Relaxed structures from a DFT study of Ti at the coincidence interface of Ir(111) with O-terminated α-quartz SiO2(0001)

They can include metastable forms and reference structures, such as a clean host or a free molecule. Learned potentials proposed many of the starting structures, and made any amorphous part.

A periodic cell (Ir107Ti), relaxed in r2SCAN:
108
Lattice="11.5349 0 0 0 11.5349 0 0 0 11.5349" pbc="T T T"
Ir 3.854 0.001 0.001
Ti 7.689 0 0
Ir 11.525 -0.001 -0.001
Ir 1.922 1.921 0
Ir 5.777 1.912 0
Ir 9.602 1.912 0
Ir 7.69 3.834 0.001
Ir 0.017 3.862 0
Ir 3.827 3.863 -0.001
Ir 1.922 5.767 0
Ir 5.769 5.767 0
Ir 9.61 5.767 0
Ir 0.017 7.672 0.001
Ir 3.827 7.672 0
Ir 7.689 7.7 -0.001
Ir 1.922 9.613 0
Ir 5.777 9.623 0.001
Ir 9.602 9.623 0.001
Ir 1.922 0 1.92
Ir 5.776 0 1.914
Ir 9.603 -0.001 1.914
Ir 3.848 1.922 1.922
Ir 7.689 1.912 1.913
Ir 11.531 1.922 1.923
Ir 1.922 3.843 1.927
Ir 5.767 3.841 1.922
Ir 9.611 3.841 1.922
Ir 3.846 5.767 1.927
Ir 7.69 5.768 1.921
Ir 11.533 5.767 1.927
Ir 1.922 7.691 1.927
Ir 5.768 7.693 1.923
Ir 9.612 7.693 1.923
Ir 3.848 9.612 1.923
Ir 7.69 9.621 1.913
Ir 11.531 9.613 1.922
Ir 7.689 -0.001 3.836
Ir 1.922 1.926 3.844
Ir 5.767 1.923 3.842
Ir 9.612 1.921 3.842
Ir 3.847 3.843 3.843
Ir 11.532 3.842 3.843
Ir 1.921 5.767 3.848
Ir 5.762 5.768 3.844
Ir 9.617 5.767 3.844
Ir 3.847 7.692 3.843
Ir 11.532 7.692 3.843
Ir 1.922 9.608 3.844
Ir 5.767 9.612 3.842
Ir 9.611 9.613 3.842
Ir 0.017 0 3.862
Ir 3.827 -0.001 3.863
Ir 7.689 3.862 3.863
Ir 7.69 7.672 3.863
Ir 1.922 0 5.768
Ir 5.769 0 5.767
Ir 9.61 0 5.768
Ir 3.845 1.926 5.768
Ir 7.69 1.921 5.768
Ir 11.533 1.926 5.768
Ir 1.921 3.846 5.768
Ir 5.763 3.844 5.768
Ir 9.617 3.843 5.767
Ir 0.001 5.767 5.767
Ir 3.842 5.767 5.768
Ir 7.689 5.767 5.768
Ir 1.922 7.689 5.768
Ir 5.762 7.691 5.768
Ir 9.616 7.691 5.768
Ir 3.846 9.608 5.768
Ir 7.689 9.613 5.768
Ir 11.534 9.608 5.768
Ir 0.017 0 7.673
Ir 3.828 -0.001 7.673
Ir 7.69 0 7.699
Ir 1.922 1.927 7.691
Ir 5.768 1.922 7.693
Ir 9.612 1.922 7.694
Ir 3.847 3.842 7.692
Ir 11.532 3.843 7.693
Ir 7.689 3.862 7.673
Ir 1.922 5.767 7.688
Ir 5.762 5.768 7.691
Ir 9.617 5.767 7.691
Ir 3.847 7.692 7.692
Ir 7.69 7.672 7.673
Ir 11.532 7.692 7.692
Ir 1.922 9.608 7.691
Ir 5.767 9.613 7.693
Ir 9.612 9.612 7.694
Ir 1.922 0 9.615
Ir 5.776 0 9.622
Ir 9.603 0 9.622
Ir 3.848 1.922 9.613
Ir 7.689 1.913 9.623
Ir 11.531 1.923 9.613
Ir 1.922 3.843 9.608
Ir 5.767 3.841 9.613
Ir 9.611 3.841 9.613
Ir 3.846 5.767 9.608
Ir 7.689 5.767 9.615
Ir 11.533 5.767 9.608
Ir 1.922 7.691 9.608
Ir 5.768 7.694 9.613
Ir 9.612 7.693 9.613
Ir 3.848 9.613 9.612
Ir 7.69 9.622 9.623
Ir 11.531 9.613 9.613

A periodic cell (Ir108Ti), relaxed in r2SCAN:
109
Lattice="11.5349 0 0 0 11.5349 0 0 0 11.5349" pbc="T T T"
Ir 0.025 0.057 0.055
Ir 0.026 3.788 0.056
Ti 1.462 1.923 1.927
Ir 3.979 1.922 1.921
Ir 7.706 1.923 1.922
Ir 10.792 1.923 1.917
Ir 5.78 3.853 1.921
Ir 9.54 4.032 1.923
Ir 1.997 4.182 1.92
Ir 3.939 5.812 1.921
Ir 7.653 5.794 1.92
Ir 11.524 5.8 1.921
Ir 1.939 7.69 1.921
Ir 5.778 7.69 1.92
Ir 9.612 7.691 1.921
Ir 3.939 9.568 1.922
Ir 7.651 9.586 1.921
Ir 11.523 9.582 1.921
Ir 1.996 11.199 1.919
Ir 9.537 11.35 1.921
Ir 5.78 11.528 1.921
Ir 0.025 0.059 3.785
Ir 5.781 1.923 3.849
Ir 0.026 3.787 3.787
Ir 3.85 3.852 3.85
Ir 7.697 7.69 3.847
Ir 7.69 3.852 3.852
Ir 1.931 5.801 3.894
Ir 5.784 5.78 3.856
Ir 9.613 5.785 3.856
Ir 0.003 7.69 3.853
Ir 3.857 7.691 3.854
Ir 1.93 9.579 3.893
Ir 5.783 9.6 3.856
Ir 9.614 9.595 3.855
Ir 3.849 11.53 3.85
Ir 7.691 11.528 3.852
Ir 9.541 1.924 4.028
Ir 1.998 1.923 4.183
Ir 3.941 1.922 5.812
Ir 7.652 1.922 5.792
Ir 11.523 1.923 5.798
Ir 1.931 3.897 5.801
Ir 5.783 3.858 5.779
Ir 9.614 3.859 5.784
Ir 3.858 5.778 5.775
Ir 7.701 5.774 5.771
Ir 11.533 5.776 5.774
Ir 1.927 7.689 5.774
Ir 5.777 7.69 5.775
Ir 9.62 7.69 5.762
Ir 0 9.604 5.774
Ir 3.857 9.603 5.776
Ir 7.702 9.608 5.771
Ir 1.929 11.484 5.8
Ir 5.782 11.523 5.779
Ir 9.615 11.522 5.784
Ir 1.94 1.924 7.689
Ir 5.778 1.923 7.689
Ir 9.61 1.922 7.689
Ir 7.697 3.849 7.688
Ir 0.003 3.854 7.688
Ir 3.857 3.854 7.689
Ir 1.928 5.776 7.689
Ir 5.777 5.777 7.689
Ir 9.621 5.763 7.688
Ir 0.004 7.691 7.689
Ir 3.846 7.689 7.688
Ir 7.711 7.691 7.688
Ir 1.927 9.606 7.689
Ir 5.778 9.604 7.689
Ir 9.62 9.617 7.688
Ir 0.003 11.527 7.689
Ir 3.856 11.526 7.689
Ir 7.697 11.533 7.687
Ir 3.939 1.923 9.567
Ir 7.651 1.923 9.583
Ir 11.524 1.925 9.579
Ir 1.929 3.896 9.578
Ir 5.784 3.858 9.598
Ir 9.614 3.858 9.593
Ir 0 5.777 9.602
Ir 3.856 5.778 9.601
Ir 7.7 5.773 9.606
Ir 1.929 7.691 9.603
Ir 5.778 7.69 9.601
Ir 9.621 7.692 9.616
Ir 0 9.604 9.602
Ir 3.857 9.603 9.6
Ir 7.7 9.608 9.607
Ir 1.929 11.485 9.578
Ir 5.783 11.522 9.597
Ir 9.613 11.522 9.593
Ir 1.995 1.923 11.2
Ir 9.537 1.922 11.346
Ir 5.781 1.923 11.527
Ir 3.85 3.851 11.527
Ir 7.692 3.852 11.526
Ir 1.931 5.803 11.484
Ir 5.783 5.78 11.521
Ir 9.614 5.786 11.521
Ir 0.002 7.691 11.523
Ir 3.856 7.69 11.524
Ir 7.697 7.69 11.53
Ir 1.931 9.58 11.483
Ir 5.782 9.6 11.52
Ir 9.613 9.596 11.521
Ir 3.852 11.529 11.527
Ir 7.69 11.529 11.526

A periodic cell (Ir78O48Si20Ti), relaxed in r2SCAN with the first 25 atoms held:
147
Lattice="9.5154 2.3545 0 -6.7967 7.0634 0 0.8996 0.0481 23.8872" pbc="T T T"
Ir -0.681 1.996 0.01
Ir 1.991 2.03 0.013
Ir 4.711 2.02 0.024
Ir 7.373 2.006 0.012
Ir -2.09 4.313 0.049
Ir -0.788 6.667 0.036
Ir 4.712 6.738 0.035
Ir 0.621 4.396 0.058
Si 3.661 5.939 20.969
Si 1.976 1.242 21.064
Si 6.921 3.018 21.11
Si -1.114 5.531 21.125
O 3.867 4.544 21.793
O -5.101 6.904 21.824
O 6.925 4.425 21.892
O 2.847 6.952 21.947
O -1.066 4.178 21.991
O 1.692 2.418 22.22
O -1.355 6.789 22.16
O 6.952 1.861 22.285
Ir 4.201 4.455 23.779
Ir -5.232 6.776 23.821
Ir 6.935 4.45 23.862
Ir -2.529 6.747 23.866
Ir 2.864 6.812 23.873
Ir 3.341 1.258 2.135
Ir 4.694 3.611 2.124
Ir 7.432 3.614 2.112
Ir -4.806 5.97 2.132
Ir 0.63 5.974 2.122
Ir 1.992 8.323 2.112
Ir 0.636 1.236 2.189
Ir -0.727 3.592 2.197
Ir 2.013 3.615 2.181
Ir -2.103 5.938 2.208
Ir 6.052 5.945 2.168
Ir 3.335 5.963 2.154
Ir -0.732 8.308 2.226
Ir -2.091 2.811 4.356
Ir 0.64 2.812 4.39
Ir 3.355 2.814 4.367
Ir 6.072 2.812 4.385
Ir 8.791 2.814 4.364
Ir -3.448 5.177 4.386
Ir -0.725 5.163 4.373
Ir 2 5.175 4.375
Ir 4.705 5.162 4.381
Ir -4.81 7.516 4.366
Ir -2.078 7.527 4.406
Ir 0.64 7.521 4.372
Ir 3.35 7.515 4.394
Ir -0.719 2.034 6.608
Ir 2.002 2.041 6.599
Ir 4.716 2.037 6.613
Ir 7.436 2.039 6.605
Ir -2.087 4.388 6.586
Ir 0.643 4.393 6.596
Ir 3.36 4.391 6.625
Ir 6.075 4.391 6.586
Ir -6.162 6.732 6.582
Ir -3.436 6.746 6.613
Ir 1.996 6.739 6.607
Ir 4.712 6.74 6.607
Ir -0.705 6.753 6.599
Ir 0.634 1.238 8.777
Ir 3.376 1.262 8.811
Ir -0.741 3.6 8.799
Ir 2.002 3.605 8.815
Ir 4.716 3.604 8.809
Ir 7.458 3.609 8.806
Ir -4.806 5.97 8.762
Ir -2.076 5.971 8.83
Ir 0.651 5.965 8.816
Ir 6.084 5.976 8.77
Ir -0.702 8.296 8.848
Ir 3.364 5.936 8.883
Ir 2.011 8.295 8.874
Ir 1.997 0.502 10.91
Ir 6.094 2.826 10.924
Ir -0.738 5.158 10.934
Ir -3.451 5.261 10.947
Ir 0.634 2.819 10.958
Ir 3.412 2.834 11.031
Ir -2.089 2.883 11.011
Ir 8.814 2.852 10.97
Ir 2.015 5.187 11.026
Ir 4.792 5.17 10.989
Ir -2.058 7.546 11.031
Ir 0.647 7.517 11.024
Ir 3.424 7.549 11.005
O 4.852 7.626 12.736
O 6.077 5.275 12.772
O 8.794 2.72 12.912
O 0.651 7.463 13.011
O -2.068 7.625 13.03
O 1.765 5.048 13.145
O 3.354 2.808 13.18
Ti 1.438 3.193 13.201
Si 5.564 6.523 13.731
O -0.307 2.908 13.825
Si 4.476 1.851 13.939
Si 1 6.264 13.987
Si -0.337 1.312 14.117
O 1.332 1.27 14.377
O 5.772 2.737 14.374
O -2.794 4.951 14.541
O -0.23 5.501 14.681
O 4.522 5.885 14.782
O 2.05 6.702 15.128
O 3.765 1.38 15.328
O 8.303 3.135 15.35
Si -1.528 5.093 15.537
Si 2.242 1.086 15.735
Si 6.738 2.817 15.683
Si 3.302 5.961 15.829
O -1.4 3.687 16.324
O 2.911 4.457 16.292
O -4.824 6.667 16.252
O -0.174 8.463 16.418
O 6.347 4.048 16.666
O -1.639 6.246 16.674
O 1.772 2.171 16.833
O 3.664 6.831 17.127
Si 7.305 5.147 17.4
Si -0.71 7.338 17.438
Si 2.421 3.496 17.514
Si 4.017 8.336 17.556
O 2.736 9.172 18.045
O 0.636 6.701 18.077
O -1.109 2.103 18.338
O 6.325 6.056 18.285
O 3.67 3.09 18.441
O 1.264 4.213 18.377
O -1.649 7.982 18.564
O -4.422 5.974 18.746
Si 9.18 3.282 19.101
Si 1.249 5.647 19.137
Si 4.466 2.089 19.429
Si -3.545 4.794 19.411
O 2.782 5.892 19.601
O 0.999 1.5 19.801
O -2.208 5.478 19.962
O 8.225 2.678 20.237
O 5.633 2.91 20.16
O 3.483 1.427 20.521
O 0.337 5.697 20.45
O 5.14 6.479 20.606

A periodic cell (Ir77O48Si20Ti), relaxed in r2SCAN with the first 25 atoms held:
146
Lattice="9.5154 2.3545 0 -6.7967 7.0634 0 0.8996 0.0481 23.8872" pbc="T T T"
Ir -0.681 1.996 0.01
Ir 1.991 2.03 0.013
Ir 4.711 2.02 0.024
Ir 7.373 2.006 0.012
Ir -2.09 4.313 0.049
Ir -0.788 6.667 0.036
Ir 4.712 6.738 0.035
Ir 0.621 4.396 0.058
Si 3.661 5.939 20.969
Si 1.976 1.242 21.064
Si 6.921 3.018 21.11
Si -1.114 5.531 21.125
O 3.867 4.544 21.793
O -5.101 6.904 21.824
O 6.925 4.425 21.892
O 2.847 6.952 21.947
O -1.066 4.178 21.991
O 1.692 2.418 22.22
O -1.355 6.789 22.16
O 6.952 1.861 22.285
Ir 4.201 4.455 23.779
Ir -5.232 6.776 23.821
Ir 6.935 4.45 23.862
Ir -2.529 6.747 23.866
Ir 2.864 6.812 23.873
Ir 3.327 1.267 2.138
Ir 4.678 3.615 2.12
Ir 7.409 3.611 2.12
Ir -4.826 5.975 2.143
Ir 0.613 5.975 2.128
Ir 1.973 8.324 2.117
Ir 0.614 1.238 2.192
Ir -0.748 3.593 2.202
Ir 1.992 3.611 2.183
Ir -2.118 5.94 2.207
Ir 6.029 5.947 2.174
Ir 3.317 5.965 2.157
Ir -0.761 8.31 2.234
Ir 1.942 0.458 4.373
Ir -2.132 2.817 4.368
Ir 0.597 2.817 4.402
Ir 3.307 2.824 4.385
Ir 6.033 2.81 4.402
Ir 8.748 2.821 4.365
Ir -3.491 5.182 4.391
Ir -0.771 5.166 4.384
Ir 1.953 5.176 4.38
Ir 4.661 5.167 4.38
Ir -2.136 7.523 4.422
Ir 0.593 7.522 4.373
Ir 3.304 7.519 4.4
Ir -0.789 2.046 6.625
Ir 1.938 2.037 6.619
Ir 4.65 2.045 6.615
Ir 7.361 2.046 6.612
Ir -2.145 4.393 6.62
Ir 0.579 4.399 6.609
Ir 3.295 4.387 6.614
Ir 6 4.402 6.588
Ir -6.227 6.745 6.594
Ir 1.928 6.74 6.614
Ir -3.493 6.754 6.626
Ir -0.782 6.759 6.615
Ir 4.652 6.752 6.616
Ir 0.564 1.26 8.785
Ir 4.611 3.599 8.814
Ir 7.364 3.619 8.817
Ir -4.923 5.967 8.796
Ir 0.575 5.971 8.836
Ir 3.283 5.986 8.846
Ir 5.984 5.99 8.796
Ir 1.939 8.303 8.794
Ir 3.265 1.263 8.895
Ir -0.812 3.608 8.853
Ir 1.905 3.608 8.897
Ir -2.183 5.979 8.869
Ir -0.811 8.296 8.861
Ir 1.867 0.509 10.946
Ir 6.022 2.837 10.935
Ir 8.691 2.838 10.897
Ir 4.681 5.188 10.94
Ir 0.482 2.843 11.045
Ir -2.223 2.907 11.027
Ir -3.628 5.242 10.952
Ir -0.829 5.197 10.974
Ir 1.928 5.2 10.976
Ir 0.528 7.551 10.992
Ir 3.297 2.86 11.052
Ir -2.164 7.545 11.076
Ti 2.994 7.487 12.164
O 9.826 2.375 12.61
O 6.174 5.257 12.836
O 2.42 5.628 12.919
O 4.839 7.502 12.858
O -0.027 2.641 13
O 3.441 2.913 13.031
O 1.092 7.631 13.02
O -2.045 7.665 13.057
Si 0.078 1.238 13.762
Si 5.714 6.478 13.817
Si 4.465 1.979 13.873
Si 1.253 6.252 13.909
O 5.836 2.786 14.233
O -0.033 5.38 14.276
O -2.607 4.975 14.484
O 1.442 1.18 14.562
O 8.37 3.154 14.703
O 4.684 5.956 14.934
O 2.106 6.643 15.214
O 3.863 1.598 15.34
Si 6.922 2.97 15.413
Si -1.26 5.195 15.351
Si 2.389 1.205 15.839
Si 3.428 6.02 15.935
O -1.103 3.888 16.291
O 6.672 4.281 16.338
O -1.251 6.481 16.321
O 6.877 1.686 16.39
O 3.108 4.535 16.442
O -4.479 6.795 16.474
O 1.853 2.279 16.917
O 3.702 7.011 17.153
Si -2.039 2.985 17.271
Si -0.562 7.58 17.302
Si 2.451 3.612 17.599
Si 4.116 8.485 17.621
O 9.61 2.302 17.969
O 6.397 6.222 18.098
O 0.669 6.935 18.138
O -1.085 2.251 18.331
O 1.229 4.388 18.311
O -1.707 8.118 18.317
O 3.613 3.22 18.635
O -4.481 6.003 18.928
Si 9.185 3.403 19.078
Si 1.235 5.789 19.13
Si 4.448 2.079 19.405
Si -3.534 4.779 19.383
O 2.77 5.966 19.608
O 0.982 1.588 19.838
O -2.2 5.452 19.96
O 5.635 2.815 20.185
O 8.209 2.75 20.178
O 0.324 5.757 20.444
O 3.483 1.337 20.472
O 5.173 6.343 20.523

A periodic cell (Ir77O48Si20Ti), relaxed in r2SCAN with the first 25 atoms held:
146
Lattice="9.5154 2.3545 0 -6.7967 7.0634 0 0.8996 0.0481 23.8872" pbc="T T T"
Ir -0.681 1.996 0.01
Ir 1.991 2.03 0.013
Ir 4.711 2.02 0.024
Ir 7.373 2.006 0.012
Ir -2.09 4.313 0.049
Ir -0.788 6.667 0.036
Ir 4.712 6.738 0.035
Ir 0.621 4.396 0.058
Si 3.661 5.939 20.969
Si 1.976 1.242 21.064
Si 6.921 3.018 21.11
Si -1.114 5.531 21.125
O 3.867 4.544 21.793
O -5.101 6.904 21.824
O 6.925 4.425 21.892
O 2.847 6.952 21.947
O -1.066 4.178 21.991
O 1.692 2.418 22.22
O -1.355 6.789 22.16
O 6.952 1.861 22.285
Ir 4.201 4.455 23.779
Ir -5.232 6.776 23.821
Ir 6.935 4.45 23.862
Ir -2.529 6.747 23.866
Ir 2.864 6.812 23.873
Ir 3.342 1.253 2.137
Ir 4.695 3.608 2.124
Ir 7.433 3.61 2.112
Ir -4.803 5.963 2.137
Ir 0.632 5.97 2.126
Ir 1.995 8.322 2.116
Ir 0.637 1.231 2.19
Ir -0.725 3.586 2.199
Ir 2.012 3.608 2.179
Ir -2.102 5.932 2.212
Ir 6.05 5.937 2.175
Ir 3.338 5.962 2.162
Ir -0.73 8.305 2.227
Ir -2.087 2.801 4.358
Ir 0.645 2.804 4.401
Ir 3.357 2.803 4.366
Ir 6.077 2.803 4.388
Ir 8.794 2.807 4.367
Ir 4.7 5.149 4.404
Ir -3.436 5.163 4.4
Ir -0.72 5.153 4.377
Ir 2.003 5.163 4.376
Ir -4.807 7.507 4.368
Ir -2.074 7.517 4.407
Ir 0.642 7.512 4.375
Ir 3.355 7.513 4.404
Ir -0.711 2.022 6.615
Ir 2 2.022 6.608
Ir 4.719 2.022 6.62
Ir 7.442 2.032 6.613
Ir -2.071 4.369 6.609
Ir 0.646 4.372 6.604
Ir 3.365 4.372 6.627
Ir 6.085 4.379 6.585
Ir -6.157 6.723 6.592
Ir -3.431 6.731 6.616
Ir -0.7 6.74 6.601
Ir 2.002 6.72 6.616
Ir 4.724 6.721 6.614
Ir -4.803 5.947 8.745
Ir 3.355 1.247 8.818
Ir 0.637 1.263 8.84
Ir 1.981 3.561 8.843
Ir 4.731 3.588 8.814
Ir 7.489 3.603 8.827
Ir 0.659 5.913 8.82
Ir 6.111 5.946 8.796
Ir -2.072 5.955 8.818
Ir -0.696 8.281 8.846
Ir 2.016 8.257 8.848
Ir -0.689 3.565 8.874
Ir 3.376 5.906 8.884
Ir 2.001 0.513 10.918
Ir 6.124 2.812 10.938
Ir 8.825 2.77 10.937
Ir -0.743 5.18 10.919
Ir -3.445 5.27 10.946
Ir 3.414 2.785 10.99
Ir -2.089 2.892 11.018
Ir 1.998 5.147 10.999
Ir 4.803 5.139 10.991
Ir -2.052 7.53 11.036
Ir 0.654 7.489 11.024
Ir 3.427 7.521 10.975
Ti 1.49 3.143 12.728
O 4.846 7.674 12.707
O 9.246 2.441 12.848
O 6.014 5.295 12.799
O -0.348 2.715 13
O 0.683 7.422 13.021
O 3.331 2.774 13.101
O 1.749 4.97 13.073
O -2.092 7.583 13.052
Si 5.469 6.544 13.726
Si -0.307 1.312 13.857
Si 4.417 1.826 13.92
Si 0.915 6.143 13.927
O 5.684 2.754 14.328
O 1.223 1.631 14.444
O -0.381 5.317 14.404
O -2.944 4.931 14.647
O 4.333 5.919 14.678
O 8.189 3.332 15.037
O 1.823 6.498 15.206
O 3.676 1.415 15.306
Si -1.565 5.093 15.472
Si 6.713 2.9 15.572
Si 2.148 1.205 15.742
Si 3.206 5.927 15.818
O -4.986 6.755 16.137
O -1.358 3.71 16.286
O 2.977 4.416 16.34
O -0.083 8.563 16.359
O -1.503 6.315 16.53
O 6.358 4.108 16.593
O 1.781 2.175 16.966
O 3.608 6.872 17.05
Si 7.33 5.172 17.358
Si -0.668 7.436 17.363
Si 3.99 8.368 17.481
Si 2.411 3.536 17.582
O 0.628 6.825 18.116
O 2.728 9.175 18.055
O -1.099 2.101 18.292
O 1.218 4.31 18.339
O 6.359 6.078 18.252
O -1.713 8.064 18.412
O 3.622 3.181 18.57
O -4.383 5.984 18.614
Si 9.183 3.299 19.094
Si 1.234 5.725 19.136
Si 4.449 2.09 19.422
Si -3.544 4.82 19.365
O 2.77 5.924 19.601
O 0.997 1.519 19.804
O -2.218 5.499 19.96
O 8.227 2.707 20.234
O 5.642 2.859 20.162
O 3.486 1.376 20.502
O 0.33 5.726 20.452
O 5.119 6.504 20.546

A periodic cell (Ir77O48Si20Ti), relaxed in r2SCAN with the first 25 atoms held:
146
Lattice="9.5154 2.3545 0 -6.7967 7.0634 0 0.8996 0.0481 23.8872" pbc="T T T"
Ir -0.681 1.996 0.01
Ir 1.991 2.03 0.013
Ir 4.711 2.02 0.024
Ir 7.373 2.006 0.012
Ir -2.09 4.313 0.049
Ir -0.788 6.667 0.036
Ir 4.712 6.738 0.035
Ir 0.621 4.396 0.058
Si 3.661 5.939 20.969
Si 1.976 1.242 21.064
Si 6.921 3.018 21.11
Si -1.114 5.531 21.125
O 3.867 4.544 21.793
O -5.101 6.904 21.824
O 6.925 4.425 21.892
O 2.847 6.952 21.947
O -1.066 4.178 21.991
O 1.692 2.418 22.22
O -1.355 6.789 22.16
O 6.952 1.861 22.285
Ir 4.201 4.455 23.779
Ir -5.232 6.776 23.821
Ir 6.935 4.45 23.862
Ir -2.529 6.747 23.866
Ir 2.864 6.812 23.873
Ir 3.324 1.257 2.136
Ir 4.674 3.615 2.117
Ir 7.409 3.612 2.12
Ir -4.827 5.972 2.138
Ir 0.607 5.972 2.131
Ir 1.973 8.323 2.12
Ir 0.611 1.236 2.193
Ir -0.749 3.594 2.202
Ir 1.988 3.608 2.183
Ir -2.12 5.94 2.21
Ir 6.027 5.946 2.177
Ir 3.314 5.96 2.156
Ir -0.755 8.306 2.228
Ir 1.938 0.455 4.375
Ir -2.135 2.811 4.367
Ir 0.594 2.812 4.405
Ir 3.304 2.809 4.367
Ir 6.021 2.815 4.379
Ir 8.745 2.816 4.372
Ir -3.494 5.183 4.39
Ir -0.784 5.157 4.397
Ir 1.949 5.17 4.38
Ir 4.656 5.163 4.392
Ir -2.127 7.535 4.418
Ir 0.599 7.514 4.386
Ir 3.304 7.518 4.39
Ir -0.796 2.039 6.63
Ir 1.935 2.038 6.63
Ir 4.648 2.04 6.606
Ir 7.358 2.041 6.611
Ir -2.144 4.386 6.613
Ir 0.573 4.389 6.619
Ir 3.292 4.385 6.609
Ir 5.997 4.393 6.591
Ir -3.499 6.743 6.625
Ir 1.921 6.738 6.615
Ir 4.653 6.738 6.609
Ir -0.784 6.757 6.602
Ir 3.285 9.098 6.597
Ir 0.553 1.271 8.797
Ir 4.621 3.621 8.819
Ir 7.339 3.611 8.827
Ir 0.542 5.949 8.829
Ir 3.303 5.934 8.829
Ir 5.965 5.943 8.817
Ir -4.887 5.959 8.767
Ir -0.822 8.282 8.85
Ir 1.9 8.292 8.818
Ir 3.253 1.248 8.888
Ir -0.84 3.597 8.857
Ir 1.911 3.603 8.887
Ir -2.184 5.966 8.859
Ir 6.013 2.807 10.924
Ir 8.68 2.809 10.947
Ir 3.28 7.529 10.881
Ir 1.85 0.503 10.997
Ir 0.455 2.861 11.041
Ir 3.291 2.87 11.032
Ir -3.557 5.219 10.951
Ir -0.863 5.183 10.967
Ir 1.916 5.181 10.97
Ir 7.204 5.188 11.005
Ir 0.547 7.529 11.028
Ir -2.186 7.553 11.066
Ti 4.141 4.906 12.494
O 0.368 0.143 12.62
O 4.799 7.14 12.687
O -0.168 2.725 12.968
O 6.167 5.117 12.955
O 2.285 5.32 12.991
O 0.742 7.505 13.029
O 3.751 3.134 13.105
O -2.214 7.669 13.077
Si 0.106 1.335 13.736
Si 5.759 6.454 13.834
Si 4.574 1.945 13.949
Si 1.197 6.226 13.863
O 5.986 2.657 14.271
O -0.043 5.296 14.339
O 1.51 1.506 14.483
O -2.666 4.981 14.578
O 8.498 3.186 14.786
O 4.564 5.782 14.753
O 2.07 6.646 15.159
O 3.887 1.661 15.391
Si -1.256 5.204 15.4
Si 7.043 2.946 15.455
Si 2.372 1.28 15.799
Si 3.361 5.987 15.865
O 6.684 4.292 16.298
O -1.255 6.534 16.312
O -4.603 6.823 16.293
O -1.121 3.921 16.365
O 3.027 4.527 16.425
O 6.967 1.708 16.485
O 1.859 2.244 16.982
O 3.801 6.975 17.03
Si -2.033 2.948 17.29
Si -0.533 7.585 17.326
Si 4.139 8.466 17.522
Si 2.442 3.601 17.624
O 2.827 9.269 17.989
O 0.68 6.884 18.134
O 6.398 6.123 18.157
O -1.057 2.164 18.285
O -1.678 8.117 18.34
O 1.225 4.346 18.371
O 3.65 3.237 18.615
O -4.379 6.004 18.771
Si 9.198 3.334 19.072
Si 1.24 5.766 19.154
Si 4.457 2.088 19.406
Si -3.519 4.776 19.366
O 2.783 5.962 19.597
O 0.983 1.55 19.829
O -2.182 5.446 19.942
O 8.203 2.722 20.175
O 5.631 2.833 20.191
O 3.479 1.349 20.461
O 0.336 5.766 20.469
O 5.153 6.414 20.526
